Relaxed structures from a DFT study of interstitial H at the metastable form of the coincidence interface of IrAl(110) with O-terminated α-quartz SiO2(0001)

They can include metastable forms and reference structures, such as a clean host or a free molecule. Learned potentials proposed many of the starting structures, and made any amorphous part.

A slab (Al63Ir63O72Si30), relaxed in r2SCAN with the first 38 atoms held:
228
Lattice="0 8.4671 0 -14.9678 0 0 0 0 36.99" pbc="T T F"
Si -12.256 1.557 15.006
Si -9.775 5.786 15.06
Si -14.774 5.717 15.226
Si -7.332 1.705 15.258
Si -2.222 1.683 15.301
Si -4.748 5.97 15.283
O -13.635 0.93 15.491
O -1.036 4.882 15.821
O -11.019 5.281 15.92
O -5.954 1.797 16.132
O -8.52 5.962 16.1
O -3.39 6.124 16.163
O -8.517 1.455 16.341
O -11.308 1.643 16.339
O -3.344 1.231 16.429
O -0.981 1.627 16.401
O -5.862 5.511 16.428
O -13.757 5.891 16.5
Al -14.227 0.885 17.113
Al -2.142 5.131 17.144
Al -4.931 0.855 17.307
Al -7.631 5.021 17.32
Al -10.831 0.613 17.726
Al -10.921 5.033 17.654
Al -1.972 0.691 17.846
Al -7.91 0.736 17.88
Al -13.835 4.81 17.919
Ir -12.252 2.88 18.032
Al -4.904 4.964 17.968
Ir -9.26 7.102 18.038
Ir -6.34 2.924 18.108
Ir -0.523 2.973 18.095
Ir -9.247 3.054 18.079
Ir -3.344 3.057 18.126
Ir -12.515 7.248 18.087
Ir -3.443 7.165 18.106
Ir -0.326 7.245 18.101
Ir -6.288 7.28 18.102
O -8.842 2.904 6.528
O -11.527 7.283 6.542
O -3.466 3.241 6.608
O -1.481 7.238 6.648
O -6.259 7.266 6.576
O -13.955 2.923 6.652
O -4.519 2.333 7.346
O -9.691 2.175 7.614
O -12.296 6.458 7.627
O -14.858 2.152 7.722
O -2.366 6.399 7.678
Si -8.757 3.452 8.069
Si -6.563 7.521 8.114
Si -11.356 7.715 8.111
Si -13.913 3.392 8.205
Si -3.73 3.485 8.194
Si -1.455 7.638 8.22
O -6.891 0.614 8.484
O -9.448 4.782 8.53
O -12.095 0.562 8.629
O -7.764 6.548 8.555
O -14.593 4.746 8.687
O -2.131 0.499 8.778
O -4.528 4.732 8.75
O -10.036 7.474 8.947
O -7.472 3.121 8.98
O -5.232 7.25 9.084
O -12.664 3.06 9.161
O -0.201 7.28 9.16
O -2.638 3.029 9.287
Si -9.208 6.129 9.474
Si -6.986 1.708 9.624
Si -12.094 1.677 9.79
Si -14.609 5.905 9.812
Si -4.644 5.956 9.8
Si -2.134 1.629 9.925
O -10.617 1.922 10.393
O -5.563 1.97 10.385
O -13.156 6.181 10.413
O -10.565 5.608 10.516
O -3.17 6.233 10.456
O -0.667 1.853 10.557
O -8.053 1.27 10.759
O -8.258 6.25 10.828
O -13.101 1.181 10.962
O -0.686 5.445 10.974
O -5.615 5.505 11.012
O -3.156 1.178 11.104
Si -11.897 5.705 11.346
Si -9.496 1.407 11.443
Si -4.659 1.477 11.625
Si -2.14 5.742 11.6
Si -14.519 1.47 11.669
Si -7.069 5.663 11.689
O -12.357 4.306 12.07
O -9.887 8.444 12.053
O -7.453 4.177 12.197
O -5.285 0.158 12.323
O -2.679 4.402 12.339
O -0.023 0.148 12.475
O -11.839 6.785 12.574
O -9.398 2.458 12.674
O -14.371 2.706 12.698
O -2.016 6.894 12.733
O -4.571 2.613 12.787
O -6.925 6.643 12.986
Si -10.854 7.878 13.208
Si -8.494 3.63 13.283
Si -13.282 3.77 13.272
Si -3.619 3.724 13.449
Si -6.141 7.936 13.5
Si -1.042 7.918 13.503
O -11.66 0.652 13.829
O -9.445 4.788 13.846
O -14.098 4.972 13.979
O -7.167 0.517 14.181
O -2.001 0.567 14.192
O -4.559 4.826 14.181
O -12.403 3.052 14.421
O -10.002 7.251 14.428
O -7.601 3.106 14.537
O -2.682 3.041 14.603
O -0.272 7.172 14.707
O -5.12 7.409 14.671
Ir -9.376 0.671 20.045
Al -13.836 2.772 19.976
Al -10.836 2.8 20.018
Ir -12.36 4.91 20.045
Al -10.864 7.025 19.956
Al -1.871 7.028 20.027
Ir -12.339 0.682 20.074
Ir -6.379 0.696 20.108
Ir -3.386 0.686 20.086
Ir -0.399 0.721 20.091
Al -7.861 2.81 20.061
Al -4.868 2.788 20.081
Al -1.899 2.821 20.116
Ir -9.377 4.926 20.072
Ir -6.382 4.921 20.092
Ir -3.37 4.943 20.133
Ir -0.377 4.914 20.077
Al -7.859 7.019 20.052
Al -13.872 7.05 20.096
Al -4.878 7.051 20.109
Al -13.842 0.698 22.131
Al -10.876 0.687 22.127
Al -7.878 0.688 22.138
Al -1.891 0.696 22.14
Al -13.862 4.917 22.119
Al -10.852 4.924 22.116
Al -7.891 4.926 22.14
Al -4.883 4.928 22.15
Al -4.877 0.692 22.166
Ir -12.358 2.809 22.166
Ir -9.371 2.789 22.172
Ir -6.375 2.805 22.206
Ir -3.39 2.806 22.214
Ir -0.375 2.798 22.201
Al -1.867 4.927 22.163
Ir -12.352 7.02 22.167
Ir -9.378 7.045 22.173
Ir -6.384 7.033 22.2
Ir -3.371 7.038 22.214
Ir -0.392 7.049 22.186
Ir -12.353 4.91 24.248
Ir -12.355 0.682 24.258
Ir -9.374 0.684 24.271
Ir -6.385 0.677 24.277
Ir -3.38 0.682 24.288
Ir -0.379 0.681 24.276
Al -13.851 2.799 24.304
Al -10.862 2.796 24.289
Al -7.871 2.8 24.278
Al -4.881 2.799 24.337
Al -1.879 2.8 24.299
Ir -9.374 4.917 24.257
Ir -6.383 4.922 24.276
Ir -3.381 4.914 24.28
Ir -0.375 4.919 24.272
Al -13.853 7.035 24.263
Al -10.864 7.041 24.286
Al -7.895 7.041 24.296
Al -4.88 7.038 24.294
Al -1.867 7.037 24.319
Ir -12.379 7.051 26.341
Al -13.852 0.7 26.399
Al -10.857 0.693 26.447
Al -7.873 0.684 26.431
Al -4.926 0.701 26.403
Al -1.852 0.679 26.39
Ir -12.338 2.784 26.361
Ir -9.332 2.8 26.358
Ir -6.408 2.805 26.39
Ir -3.359 2.794 26.415
Ir -0.404 2.819 26.396
Al -13.813 4.907 26.384
Al -10.874 4.92 26.381
Al -7.888 4.936 26.392
Al -4.882 4.914 26.383
Al -1.894 4.934 26.386
Ir -6.381 7.048 26.373
Ir -3.394 7.049 26.364
Ir -0.334 7.024 26.388
Ir -9.394 7.054 26.374
Ir -3.415 0.622 28.412
Ir -0.399 0.645 28.449
Ir -12.374 4.764 28.445
Ir -9.366 5.035 28.413
Ir -6.41 4.962 28.41
Ir -3.373 5.009 28.427
Ir -0.358 4.953 28.413
Ir -9.376 0.569 28.526
Ir -6.34 0.657 28.54
Ir -12.35 0.85 28.509
Al -1.837 7.042 28.547
Al -13.971 2.777 28.618
Al -10.676 2.866 28.583
Al -4.883 2.881 28.56
Al -11.055 6.965 28.574
Al -4.908 6.978 28.574
Al -7.844 7.063 28.635
Ir -7.932 2.762 28.829
Ir -1.9 2.796 28.842
Ir -13.742 7.102 28.795
Al -10.874 0.667 30.406
Al -1.987 0.992 30.417
Al -7.896 4.563 30.356
Al -1.897 4.618 30.367
Al -13.792 5.366 30.397
Al -4.83 0.651 30.491

A slab (Al63HIr63O72Si30), relaxed in r2SCAN with the first 38 atoms held:
229
Lattice="0 8.4671 0 -14.9678 0 0 0 0 36.99" pbc="T T F"
Si -12.256 1.557 15.006
Si -9.775 5.786 15.06
Si -14.774 5.717 15.226
Si -7.332 1.705 15.258
Si -2.222 1.683 15.301
Si -4.748 5.97 15.283
O -13.635 0.93 15.491
O -1.036 4.882 15.821
O -11.019 5.281 15.92
O -5.954 1.797 16.132
O -8.52 5.962 16.1
O -3.39 6.124 16.163
O -8.517 1.455 16.341
O -11.308 1.643 16.339
O -3.344 1.231 16.429
O -0.981 1.627 16.401
O -5.862 5.511 16.428
O -13.757 5.891 16.5
Al -14.227 0.885 17.113
Al -2.142 5.131 17.144
Al -4.931 0.855 17.307
Al -7.631 5.021 17.32
Al -10.831 0.613 17.726
Al -10.921 5.033 17.654
Al -1.972 0.691 17.846
Al -7.91 0.736 17.88
Al -13.835 4.81 17.919
Ir -12.252 2.88 18.032
Al -4.904 4.964 17.968
Ir -9.26 7.102 18.038
Ir -6.34 2.924 18.108
Ir -0.523 2.973 18.095
Ir -9.247 3.054 18.079
Ir -3.344 3.057 18.126
Ir -12.515 7.248 18.087
Ir -3.443 7.165 18.106
Ir -0.326 7.245 18.101
Ir -6.288 7.28 18.102
O -8.826 2.95 6.51
O -11.394 7.228 6.538
O -6.11 7.231 6.505
O -13.982 2.894 6.642
O -3.604 3.051 6.626
O -1.387 7.303 6.617
O -4.645 2.228 7.546
O -7.116 6.482 7.524
O -12.216 6.389 7.646
O -2.301 6.431 7.622
O -9.702 2.216 7.651
O -14.852 2.111 7.752
Si -8.73 3.463 8.041
Si -11.307 7.661 8.094
Si -6.17 7.696 8.051
Si -13.903 3.36 8.189
Si -3.754 3.426 8.191
Si -1.389 7.649 8.197
O -6.809 0.615 8.5
O -9.348 4.849 8.514
O -12.015 0.507 8.65
O -14.563 4.718 8.695
O -4.458 4.768 8.685
O -2.092 0.486 8.783
O -7.458 3.129 8.977
O -9.996 7.359 8.989
O -12.627 3.031 9.117
O -5.003 7.326 9.103
O -0.151 7.267 9.155
O -2.623 3.03 9.272
Si -6.964 1.738 9.64
Si -9.469 5.979 9.654
Si -12.074 1.657 9.775
Si -14.565 5.891 9.801
Si -4.511 5.943 9.781
Si -2.114 1.631 9.911
O -10.607 1.929 10.392
O -5.559 2.006 10.404
O -13.08 6.162 10.367
O -8.037 6.237 10.366
O -3.055 6.185 10.441
O -0.652 1.862 10.549
O -8.056 1.227 10.712
O -10.54 5.472 10.753
O -13.096 1.18 10.942
O -0.589 5.447 11.013
O -5.551 5.531 10.952
O -3.148 1.181 11.081
Si -9.487 1.392 11.43
Si -11.978 5.677 11.452
Si -7.045 5.705 11.532
Si -4.632 1.499 11.632
Si -2.057 5.717 11.627
Si -14.518 1.444 11.66
O -9.902 8.417 12.017
O -12.434 4.271 12.089
O -7.54 4.275 12.091
O -5.275 0.185 12.309
O -2.622 4.382 12.341
O -0.018 0.107 12.434
O -9.354 2.455 12.637
O -11.879 6.801 12.604
O -14.397 2.651 12.726
O -2 6.882 12.742
O -4.549 2.644 12.771
O -7.027 6.761 12.762
Si -10.858 7.892 13.215
Si -13.34 3.73 13.31
Si -8.477 3.651 13.254
Si -6.182 7.95 13.445
Si -3.588 3.737 13.457
Si -1.029 7.92 13.506
O -11.647 0.684 13.802
O -9.444 4.783 13.837
O -14.137 4.96 13.961
O -7.189 0.518 14.16
O -1.987 0.582 14.169
O -4.54 4.838 14.159
O -12.412 3.055 14.429
O -9.993 7.245 14.399
O -7.553 3.094 14.464
O -2.668 3.043 14.6
O -5.19 7.35 14.589
O -0.245 7.177 14.692
Ir -9.373 0.67 20.047
Al -13.835 2.769 19.976
Al -10.835 2.796 20.021
Ir -12.358 4.907 20.045
Al -10.862 7.021 19.957
Al -1.871 7.024 20.027
Ir -12.336 0.679 20.074
Ir -6.379 0.694 20.111
Ir -3.386 0.686 20.084
Ir -0.399 0.718 20.091
Al -7.859 2.807 20.064
Al -4.869 2.785 20.083
Al -1.898 2.818 20.116
Ir -9.375 4.923 20.074
Ir -6.382 4.92 20.093
Ir -3.371 4.941 20.133
Ir -0.376 4.912 20.076
Al -13.87 7.046 20.096
Al -7.86 7.015 20.054
Al -4.877 7.048 20.11
Al -13.84 0.695 22.128
Al -10.874 0.684 22.128
Al -7.877 0.685 22.143
Al -1.89 0.693 22.138
Al -13.861 4.914 22.117
Al -10.85 4.919 22.119
Al -7.89 4.921 22.144
Al -4.877 0.689 22.166
Ir -12.355 2.806 22.167
Ir -9.368 2.785 22.18
Ir -6.376 2.801 22.212
Ir -3.39 2.803 22.214
Ir -0.374 2.795 22.199
Al -4.883 4.924 22.151
Al -1.866 4.924 22.161
Ir -12.35 7.017 22.165
Ir -9.377 7.041 22.175
Ir -6.384 7.029 22.201
Ir -3.371 7.036 22.212
Ir -0.391 7.046 22.184
Ir -12.352 4.907 24.245
Ir -12.354 0.678 24.255
Ir -9.372 0.678 24.279
Ir -6.385 0.672 24.282
Ir -3.379 0.678 24.285
Ir -0.378 0.677 24.271
Al -13.85 2.796 24.302
Al -10.857 2.792 24.296
Al -7.871 2.796 24.296
Al -4.884 2.796 24.342
Al -1.879 2.796 24.297
Ir -9.372 4.914 24.267
Ir -6.383 4.919 24.282
Ir -3.38 4.91 24.277
Ir -0.374 4.915 24.268
Al -13.852 7.032 24.259
Al -10.866 7.036 24.286
Al -7.893 7.037 24.299
Al -4.877 7.034 24.292
Al -1.866 7.033 24.315
Ir -12.383 7.045 26.339
Al -13.854 0.698 26.393
Al -10.866 0.689 26.441
Al -7.87 0.69 26.436
Al -4.919 0.699 26.401
Al -1.848 0.675 26.385
Ir -12.34 2.782 26.357
Ir -9.34 2.795 26.384
Ir -6.397 2.802 26.406
Ir -3.356 2.791 26.412
Ir -0.404 2.815 26.392
Al -13.814 4.901 26.38
Al -10.882 4.915 26.381
Al -7.884 4.924 26.397
Al -4.872 4.911 26.384
Al -1.891 4.93 26.382
Ir -9.395 7.048 26.377
Ir -6.378 7.043 26.374
Ir -3.391 7.045 26.36
Ir -0.334 7.02 26.383
Ir -3.404 0.616 28.407
Ir -0.398 0.641 28.445
Ir -12.381 4.759 28.444
Ir -0.358 4.949 28.407
Ir -9.367 5.019 28.412
Ir -6.399 4.957 28.416
Ir -3.359 5.009 28.427
Ir -9.396 0.577 28.507
Ir -6.324 0.659 28.529
Ir -12.363 0.849 28.499
Al -1.83 7.039 28.546
Al -13.975 2.774 28.619
Al -10.686 2.868 28.612
Al -4.868 2.885 28.569
Al -11.053 6.953 28.556
Al -4.897 6.972 28.564
Al -7.848 7.074 28.595
Ir -1.896 2.791 28.845
Ir -13.742 7.1 28.798
Ir -7.933 2.73 29.011
Al -7.892 4.698 30.326
Al -10.913 0.619 30.403
Al -1.981 0.985 30.419
Al -1.883 4.612 30.369
Al -13.802 5.361 30.398
Al -4.8 0.623 30.49
H -7.943 2.128 30.462

A slab (Al63HIr63O72Si30), relaxed in r2SCAN with the first 38 atoms held:
229
Lattice="0 8.4671 0 -14.9678 0 0 0 0 36.99" pbc="T T F"
Si -12.256 1.557 15.006
Si -9.775 5.786 15.06
Si -14.774 5.717 15.226
Si -7.332 1.705 15.258
Si -2.222 1.683 15.301
Si -4.748 5.97 15.283
O -13.635 0.93 15.491
O -1.036 4.882 15.821
O -11.019 5.281 15.92
O -5.954 1.797 16.132
O -8.52 5.962 16.1
O -3.39 6.124 16.163
O -8.517 1.455 16.341
O -11.308 1.643 16.339
O -3.344 1.231 16.429
O -0.981 1.627 16.401
O -5.862 5.511 16.428
O -13.757 5.891 16.5
Al -14.227 0.885 17.113
Al -2.142 5.131 17.144
Al -4.931 0.855 17.307
Al -7.631 5.021 17.32
Al -10.831 0.613 17.726
Al -10.921 5.033 17.654
Al -1.972 0.691 17.846
Al -7.91 0.736 17.88
Al -13.835 4.81 17.919
Ir -12.252 2.88 18.032
Al -4.904 4.964 17.968
Ir -9.26 7.102 18.038
Ir -6.34 2.924 18.108
Ir -0.523 2.973 18.095
Ir -9.247 3.054 18.079
Ir -3.344 3.057 18.126
Ir -12.515 7.248 18.087
Ir -3.443 7.165 18.106
Ir -0.326 7.245 18.101
Ir -6.288 7.28 18.102
O -8.825 2.951 6.511
O -11.393 7.229 6.538
O -6.11 7.23 6.506
O -13.982 2.893 6.642
O -3.603 3.051 6.626
O -1.386 7.302 6.618
O -4.644 2.228 7.547
O -7.115 6.482 7.525
O -12.215 6.389 7.646
O -2.3 6.43 7.622
O -9.701 2.216 7.651
O -14.852 2.111 7.753
Si -8.729 3.463 8.041
Si -11.306 7.662 8.094
Si -6.169 7.696 8.052
Si -13.902 3.36 8.19
Si -3.754 3.426 8.191
Si -1.388 7.649 8.197
O -6.808 0.615 8.501
O -9.348 4.849 8.514
O -12.014 0.507 8.651
O -14.562 4.718 8.695
O -4.458 4.767 8.685
O -2.092 0.485 8.783
O -7.457 3.129 8.978
O -9.995 7.359 8.99
O -12.626 3.031 9.117
O -5.003 7.325 9.104
O -0.15 7.267 9.156
O -2.622 3.029 9.272
Si -6.963 1.738 9.641
Si -9.468 5.979 9.654
Si -12.073 1.657 9.776
Si -14.564 5.891 9.801
Si -4.51 5.943 9.782
Si -2.114 1.631 9.911
O -10.606 1.929 10.392
O -5.558 2.005 10.404
O -13.079 6.162 10.367
O -8.036 6.237 10.367
O -3.054 6.184 10.442
O -0.652 1.861 10.55
O -8.055 1.228 10.713
O -10.54 5.472 10.753
O -13.095 1.181 10.943
O -0.588 5.446 11.013
O -5.55 5.531 10.953
O -3.148 1.181 11.082
Si -9.486 1.392 11.43
Si -11.978 5.677 11.452
Si -7.045 5.705 11.533
Si -4.632 1.498 11.632
Si -2.056 5.717 11.627
Si -14.517 1.444 11.661
O -9.902 8.417 12.017
O -12.434 4.271 12.089
O -7.54 4.275 12.091
O -5.274 0.185 12.31
O -2.621 4.382 12.342
O -0.017 0.108 12.435
O -9.354 2.455 12.637
O -11.879 6.801 12.604
O -14.397 2.651 12.726
O -1.999 6.882 12.742
O -4.548 2.644 12.771
O -7.026 6.761 12.763
Si -10.858 7.892 13.215
Si -13.34 3.731 13.311
Si -8.477 3.651 13.254
Si -6.182 7.95 13.445
Si -3.588 3.737 13.457
Si -1.029 7.92 13.506
O -11.647 0.684 13.802
O -9.444 4.783 13.837
O -14.136 4.961 13.961
O -7.189 0.519 14.159
O -1.986 0.582 14.169
O -4.54 4.838 14.159
O -12.412 3.055 14.429
O -9.993 7.245 14.4
O -7.553 3.095 14.464
O -2.668 3.043 14.6
O -5.19 7.351 14.59
O -0.245 7.177 14.693
Ir -9.375 0.669 20.044
Al -13.836 2.767 19.976
Al -10.838 2.795 20.02
Ir -12.36 4.906 20.047
Al -10.864 7.021 19.958
Al -1.87 7.023 20.029
Ir -12.34 0.677 20.077
Ir -6.377 0.693 20.107
Ir -3.382 0.685 20.086
Ir -0.398 0.715 20.098
Al -7.859 2.807 20.061
Al -4.866 2.784 20.081
Al -1.896 2.816 20.117
Ir -9.378 4.923 20.07
Ir -6.38 4.92 20.09
Ir -3.367 4.94 20.134
Ir -0.375 4.911 20.08
Al -13.871 7.045 20.099
Al -7.86 7.015 20.052
Al -4.874 7.048 20.11
Al -13.841 0.692 22.138
Al -10.878 0.682 22.129
Al -7.877 0.684 22.135
Al -1.888 0.691 22.145
Al -13.861 4.911 22.123
Al -10.853 4.919 22.117
Al -7.891 4.922 22.136
Al -4.88 4.924 22.148
Al -4.874 0.687 22.164
Ir -12.358 2.804 22.169
Ir -9.371 2.784 22.17
Ir -6.374 2.801 22.202
Ir -3.387 2.801 22.214
Ir -0.374 2.793 22.206
Al -1.865 4.921 22.166
Ir -12.353 7.015 22.171
Ir -9.379 7.042 22.171
Ir -6.383 7.029 22.196
Ir -3.367 7.034 22.214
Ir -0.39 7.042 22.195
Ir -12.356 0.676 24.266
Ir -9.371 0.678 24.266
Ir -6.383 0.673 24.271
Ir -3.378 0.675 24.288
Ir -0.377 0.675 24.288
Al -13.849 2.79 24.312
Al -10.861 2.79 24.289
Al -7.871 2.796 24.272
Al -4.88 2.794 24.331
Al -1.88 2.792 24.303
Ir -12.354 4.903 24.253
Ir -9.373 4.912 24.253
Ir -6.383 4.917 24.269
Ir -3.378 4.909 24.278
Ir -0.373 4.908 24.284
Al -13.85 7.031 24.275
Al -10.865 7.035 24.287
Al -7.893 7.036 24.291
Al -4.881 7.033 24.287
Al -1.861 7.031 24.328
Ir -12.368 7.047 26.35
Al -13.857 0.684 26.427
Al -10.846 0.689 26.435
Al -7.87 0.677 26.422
Al -4.927 0.695 26.399
Al -1.854 0.666 26.404
Ir -12.337 2.776 26.364
Ir -9.326 2.795 26.354
Ir -6.407 2.798 26.382
Ir -3.362 2.788 26.411
Ir -0.407 2.799 26.413
Al -13.816 4.903 26.39
Al -10.869 4.912 26.377
Al -7.885 4.932 26.384
Al -4.888 4.909 26.371
Al -1.894 4.925 26.392
Ir -9.389 7.047 26.368
Ir -6.38 7.043 26.366
Ir -3.399 7.043 26.357
Ir -0.332 7.02 26.406
Ir -3.424 0.618 28.415
Ir -12.376 4.765 28.433
Ir -9.357 5.026 28.404
Ir -6.41 4.957 28.403
Ir -3.397 5.008 28.418
Ir -0.364 4.956 28.43
Ir -9.362 0.567 28.518
Ir -6.342 0.649 28.534
Ir -0.41 0.659 28.517
Ir -12.316 0.84 28.493
Al -1.878 7.036 28.518
Al -13.953 2.774 28.606
Al -10.666 2.863 28.574
Al -4.897 2.873 28.555
Al -11.025 6.953 28.579
Al -4.917 6.98 28.577
Al -7.845 7.056 28.632
Ir -7.925 2.756 28.835
Ir -1.934 2.812 28.823
Ir -13.681 7.085 28.89
H -14.583 8.145 29.861
Al -10.845 0.664 30.407
Al -7.894 4.558 30.354
Al -1.934 4.619 30.365
Al -13.777 5.292 30.404
Al -4.856 0.66 30.5
Al -2.098 1.083 30.465

A slab (Al63HIr63O72Si30), relaxed in r2SCAN with the first 38 atoms held:
229
Lattice="0 8.4671 0 -14.9678 0 0 0 0 36.99" pbc="T T F"
Si -12.256 1.557 15.006
Si -9.775 5.786 15.06
Si -14.774 5.717 15.226
Si -7.332 1.705 15.258
Si -2.222 1.683 15.301
Si -4.748 5.97 15.283
O -13.635 0.93 15.491
O -1.036 4.882 15.821
O -11.019 5.281 15.92
O -5.954 1.797 16.132
O -8.52 5.962 16.1
O -3.39 6.124 16.163
O -8.517 1.455 16.341
O -11.308 1.643 16.339
O -3.344 1.231 16.429
O -0.981 1.627 16.401
O -5.862 5.511 16.428
O -13.757 5.891 16.5
Al -14.227 0.885 17.113
Al -2.142 5.131 17.144
Al -4.931 0.855 17.307
Al -7.631 5.021 17.32
Al -10.831 0.613 17.726
Al -10.921 5.033 17.654
Al -1.972 0.691 17.846
Al -7.91 0.736 17.88
Al -13.835 4.81 17.919
Ir -12.252 2.88 18.032
Al -4.904 4.964 17.968
Ir -9.26 7.102 18.038
Ir -6.34 2.924 18.108
Ir -0.523 2.973 18.095
Ir -9.247 3.054 18.079
Ir -3.344 3.057 18.126
Ir -12.515 7.248 18.087
Ir -3.443 7.165 18.106
Ir -0.326 7.245 18.101
Ir -6.288 7.28 18.102
O -8.825 2.951 6.51
O -11.392 7.231 6.537
O -6.11 7.229 6.506
O -13.981 2.892 6.642
O -3.603 3.049 6.627
O -1.386 7.3 6.617
O -4.644 2.226 7.547
O -7.116 6.48 7.524
O -12.213 6.389 7.645
O -2.3 6.429 7.622
O -9.701 2.215 7.65
O -14.851 2.11 7.753
Si -8.729 3.462 8.041
Si -11.304 7.662 8.094
Si -6.17 7.694 8.052
Si -13.901 3.359 8.188
Si -3.754 3.424 8.191
Si -1.388 7.648 8.196
O -6.809 0.613 8.502
O -9.348 4.846 8.516
O -12.013 0.505 8.652
O -14.56 4.718 8.694
O -4.459 4.765 8.686
O -2.092 0.484 8.782
O -7.457 3.127 8.977
O -9.993 7.358 8.988
O -12.624 3.031 9.116
O -5.003 7.323 9.104
O -0.149 7.266 9.155
O -2.622 3.028 9.273
Si -6.963 1.737 9.641
Si -9.467 5.979 9.654
Si -12.071 1.657 9.776
Si -14.563 5.89 9.8
Si -4.51 5.941 9.782
Si -2.113 1.629 9.911
O -10.604 1.93 10.391
O -5.557 2.004 10.402
O -13.078 6.162 10.366
O -8.034 6.237 10.366
O -3.053 6.182 10.441
O -0.651 1.858 10.549
O -8.053 1.228 10.715
O -10.538 5.475 10.755
O -13.093 1.183 10.943
O -0.587 5.445 11.011
O -5.549 5.53 10.954
O -3.147 1.179 11.082
Si -9.485 1.392 11.431
Si -11.977 5.678 11.452
Si -7.044 5.705 11.533
Si -4.631 1.498 11.631
Si -2.054 5.718 11.627
Si -14.516 1.445 11.661
O -9.902 8.417 12.016
O -12.432 4.271 12.089
O -7.541 4.275 12.091
O -5.274 0.186 12.31
O -2.618 4.384 12.344
O -0.013 0.109 12.438
O -9.354 2.454 12.638
O -11.88 6.802 12.605
O -14.397 2.654 12.724
O -1.997 6.886 12.738
O -4.547 2.646 12.769
O -7.026 6.761 12.763
Si -10.858 7.892 13.215
Si -13.34 3.731 13.31
Si -8.477 3.651 13.254
Si -6.182 7.95 13.445
Si -3.587 3.738 13.457
Si -1.027 7.921 13.506
O -11.646 0.684 13.802
O -9.444 4.783 13.838
O -14.136 4.962 13.961
O -7.189 0.518 14.16
O -1.986 0.582 14.168
O -4.54 4.838 14.159
O -12.412 3.055 14.429
O -9.993 7.245 14.399
O -7.552 3.095 14.464
O -2.669 3.043 14.601
O -5.19 7.351 14.59
O -0.246 7.177 14.693
Ir -9.375 0.669 20.045
Al -13.835 2.769 19.976
Al -10.837 2.796 20.02
Ir -12.359 4.907 20.047
Al -10.864 7.021 19.959
Al -1.87 7.024 20.029
Ir -12.337 0.678 20.077
Ir -6.378 0.693 20.108
Ir -3.384 0.686 20.084
Ir -0.397 0.717 20.093
Al -7.86 2.807 20.062
Al -4.868 2.785 20.081
Al -1.897 2.818 20.116
Ir -9.376 4.924 20.072
Ir -6.382 4.921 20.091
Ir -3.369 4.941 20.132
Ir -0.375 4.913 20.077
Al -13.87 7.046 20.099
Al -7.861 7.016 20.054
Al -4.876 7.048 20.11
Al -13.84 0.694 22.134
Al -10.876 0.682 22.13
Al -7.877 0.685 22.138
Al -1.889 0.692 22.139
Al -13.861 4.914 22.121
Al -10.851 4.92 22.119
Al -7.891 4.923 22.141
Al -4.882 4.925 22.148
Al -4.876 0.688 22.163
Ir -12.356 2.805 22.169
Ir -9.37 2.784 22.173
Ir -6.375 2.802 22.204
Ir -3.389 2.803 22.212
Ir -0.373 2.795 22.198
Al -1.864 4.924 22.162
Ir -12.351 7.016 22.175
Ir -9.378 7.042 22.175
Ir -6.384 7.03 22.2
Ir -3.37 7.035 22.212
Ir -0.389 7.045 22.189
Ir -12.354 0.679 24.267
Ir -9.371 0.679 24.271
Ir -6.383 0.673 24.274
Ir -3.38 0.678 24.283
Ir -0.377 0.678 24.273
Al -13.85 2.794 24.305
Al -10.859 2.791 24.291
Al -7.87 2.797 24.278
Al -4.881 2.796 24.333
Al -1.88 2.795 24.295
Ir -12.352 4.904 24.256
Ir -9.374 4.912 24.259
Ir -6.381 4.918 24.276
Ir -3.381 4.91 24.275
Ir -0.374 4.912 24.272
Al -13.85 7.032 24.277
Al -10.867 7.036 24.295
Al -7.893 7.036 24.297
Al -4.879 7.034 24.292
Al -1.863 7.033 24.32
Al -13.857 0.683 26.403
Al -10.848 0.686 26.439
Al -7.867 0.678 26.428
Al -4.925 0.695 26.4
Al -1.853 0.669 26.384
Ir -12.337 2.779 26.369
Ir -9.328 2.796 26.361
Ir -6.404 2.801 26.388
Ir -3.361 2.789 26.407
Ir -0.405 2.81 26.389
Al -13.814 4.908 26.38
Al -10.872 4.914 26.389
Al -7.885 4.933 26.393
Al -4.876 4.911 26.386
Al -1.903 4.928 26.378
Ir -12.37 7.044 26.368
Ir -9.39 7.046 26.373
Ir -6.377 7.043 26.373
Ir -3.394 7.045 26.358
Ir -0.339 7.015 26.392
Ir -3.416 0.616 28.408
Ir -0.419 0.641 28.441
Ir -12.392 4.781 28.448
Ir -0.37 4.939 28.392
Ir -9.362 5.027 28.416
Ir -6.405 4.957 28.41
Ir -3.363 5.007 28.435
Ir -9.364 0.572 28.515
Ir -6.334 0.651 28.539
Ir -12.331 0.817 28.488
Al -1.837 7.031 28.549
Al -13.958 2.758 28.588
Al -10.697 2.872 28.564
Al -4.877 2.878 28.56
Al -11.042 6.953 28.603
Al -4.902 6.971 28.577
Al -7.842 7.059 28.635
Ir -7.922 2.759 28.828
Ir -1.906 2.791 28.828
Ir -13.754 7.11 28.945
Al -10.836 0.711 30.404
Al -2.018 1.009 30.425
Al -7.891 4.559 30.358
Al -1.864 4.592 30.389
Al -13.867 5.233 30.404
H -13.789 7.706 30.402
Al -4.832 0.649 30.493
